Relaxed crystal structures

ZrN (P63/mmc), relaxed in r2SCAN:
{"group": "P6_3/mmc", "cell": {"a": 3.22, "c": 16.134}, "sites": [["Zr", "2b", 0, 0, 0.25], ["Zr", "4f", "1/3", "2/3", 0.0833], ["N", "2a", 0, 0, 0], ["N", "4f", "1/3", "2/3", 0.6631]]}

Zr7N8 (Fm-3m), relaxed in r2SCAN:
{"group": "Fm-3m", "cell": {"a": 9.122}, "sites": [["Zr", "4b", 0.5, 0.5, 0.5], ["Zr", "24d", 0, 0.25, 0.25], ["N", "8c", 0.25, 0.25, 0.25], ["N", "24e", 0.2597, 0, 0]]}
